Relaxed crystal structures

Tl2NiSe2 (Pbam), relaxed in r2SCAN+rVV10:
{"group": "Pbam", "cell": {"a": 5.875, "b": 11.564, "c": 3.515}, "sites": [["Tl", "4g", 0.1285, 0.3494, 0], ["Ni", "2a", 0, 0, 0], ["Se", "4h", 0.1657, 0.105, 0.5]]}

TlTaSe2 (P-6m2), relaxed in r2SCAN+rVV10:
{"group": "P-6m2", "cell": {"a": 3.441, "c": 9.559}, "sites": [["Tl", "1a", 0, 0, 0], ["Ta", "1d", "1/3", "2/3", 0.5], ["Se", "2g", 0, 0, 0.3269]]}

BaTl2Se (P4/mmm), relaxed in r2SCAN+rVV10:
{"group": "P4/mmm", "cell": {"a": 4.594, "c": 18.962}, "sites": [["Ba", "1a", 0, 0, 0], ["Se", "1c", 0.5, 0.5, 0], ["Se", "2g", 0, 0, 0.1717], ["Ba", "2h", 0.5, 0.5, 0.1757], ["Tl", "2g", 0, 0, 0.3384], ["Tl", "2h", 0.5, 0.5, 0.3708], ["Tl", "2e", 0, 0.5, 0.5]]}

BaTl2Se (P4/mmm), no spin, relaxed in r2SCAN+rVV10:
{"group": "P4/mmm", "cell": {"a": 4.621, "c": 18.288}, "sites": [["Ba", "1a", 0, 0, 0], ["Se", "1c", 0.5, 0.5, 0], ["Se", "2g", 0, 0, 0.18], ["Ba", "2h", 0.5, 0.5, 0.1794], ["Tl", "4i", 0, 0.5, 0.3562], ["Tl", "1b", 0, 0, 0.5], ["Tl", "1d", 0.5, 0.5, 0.5]]}

Tl2ScSe2 (R-3m), relaxed in PBE:
{"group": "R-3m", "cell": {"a": 3.943, "c": 61.967}, "sites": [["Tl", "3a", 0, 0, 0], ["Se", "6c", 0, 0, 0.2949], ["Sc", "6c", 0, 0, 0.3961], ["Se", "6c", 0, 0, 0.0873], ["Tl", "6c", 0, 0, 0.2078], ["Tl", "3b", 0, 0, 0.5]]}

Tl3TaSe2 (P-6m2), relaxed in r2SCAN+rVV10:
{"group": "P-6m2", "cell": {"a": 3.478, "c": 14.158}, "sites": [["Ta", "1a", 0, 0, 0], ["Se", "2h", "1/3", "2/3", 0.1165], ["Tl", "2i", "2/3", "1/3", 0.3085], ["Tl", "1b", 0, 0, 0.5]]}

Na3TlSe (I4/mmm), relaxed in r2SCAN+rVV10:
{"group": "I4/mmm", "cell": {"a": 4.729, "c": 23.466}, "sites": [["Tl", "2a", 0, 0, 0], ["Tl", "2b", 0, 0, 0.5], ["Na", "8g", 0, 0.5, 0.104], ["Na", "4d", 0, 0.5, 0.25], ["Se", "4e", 0, 0, 0.1777]]}

Na3TlSe (P4/nmm), no spin, relaxed in r2SCAN+rVV10:
{"group": "P4/nmm", "origin": 2, "cell": {"a": 4.676, "c": 12.062}, "sites": [["Na", "2a", 0.75, 0.25, 0], ["Se", "2c", 0.25, 0.25, 0.1418], ["Na", "4f", 0.75, 0.25, 0.289], ["Tl", "2c", 0.25, 0.25, 0.5038]]}

Li3TlSe (I4/mmm), relaxed in PBE:
{"group": "I4/mmm", "cell": {"a": 4.398, "c": 20.835}, "sites": [["Tl", "2a", 0, 0, 0], ["Tl", "2b", 0, 0, 0.5], ["Li", "8g", 0, 0.5, 0.1072], ["Li", "4d", 0, 0.5, 0.25], ["Se", "4e", 0, 0, 0.1794]]}

Na4TlSe (Cmcm), relaxed in PBE:
{"group": "Cmcm", "cell": {"a": 4.877, "b": 28.654, "c": 4.848}, "sites": [["Na", "4c", 0, 0.0379, 0.25], ["Tl", "4c", 0, 0.4569, 0.25], ["Na", "4c", 0, 0.6305, 0.25], ["Na", "4c", 0, 0.8705, 0.25], ["Se", "4c", 0, 0.1899, 0.25], ["Na", "4c", 0, 0.7501, 0.25]]}

Na7TlSe2 (I4/mmm), relaxed in r2SCAN+rVV10:
{"group": "I4/mmm", "cell": {"a": 4.736, "c": 23.856}, "sites": [["Na", "2a", 0, 0, 0], ["Tl", "2b", 0, 0, 0.5], ["Na", "8g", 0, 0.5, 0.107], ["Na", "4d", 0, 0.5, 0.25], ["Se", "4e", 0, 0, 0.1788]]}

Li7TlSe2 (I4/mmm), relaxed in PBE:
{"group": "I4/mmm", "cell": {"a": 4.158, "c": 21.305}, "sites": [["Li", "2a", 0, 0, 0], ["Tl", "2b", 0, 0, 0.5], ["Li", "8g", 0, 0.5, 0.1079], ["Li", "4d", 0, 0.5, 0.25], ["Se", "4e", 0, 0, 0.1786]]}

Li4TlSe (Cmcm), relaxed in PBE:
{"group": "Cmcm", "cell": {"a": 4.253, "b": 25.033, "c": 4.255}, "sites": [["Li", "4c", 0, 0.0369, 0.25], ["Tl", "4c", 0, 0.4526, 0.25], ["Li", "4c", 0, 0.6309, 0.25], ["Li", "4c", 0, 0.8712, 0.25], ["Se", "4c", 0, 0.1898, 0.25], ["Li", "4c", 0, 0.7504, 0.25]]}

Na4TlSe (Cmcm), no spin, relaxed in r2SCAN+rVV10:
{"group": "Cmcm", "cell": {"a": 4.835, "b": 27.637, "c": 4.754}, "sites": [["Na", "4c", 0, 0.0373, 0.25], ["Tl", "4c", 0, 0.4583, 0.25], ["Na", "4c", 0, 0.6277, 0.25], ["Na", "4c", 0, 0.8722, 0.25], ["Se", "4c", 0, 0.1888, 0.25], ["Na", "4c", 0, 0.7495, 0.25]]}

Li7TlSe2 (I4/mmm), relaxed in r2SCAN+rVV10:
{"group": "I4/mmm", "cell": {"a": 4.123, "c": 21.113}, "sites": [["Li", "2a", 0, 0, 0], ["Tl", "2b", 0, 0, 0.5], ["Li", "8g", 0, 0.5, 0.1075], ["Li", "4d", 0, 0.5, 0.25], ["Se", "4e", 0, 0, 0.1785]]}
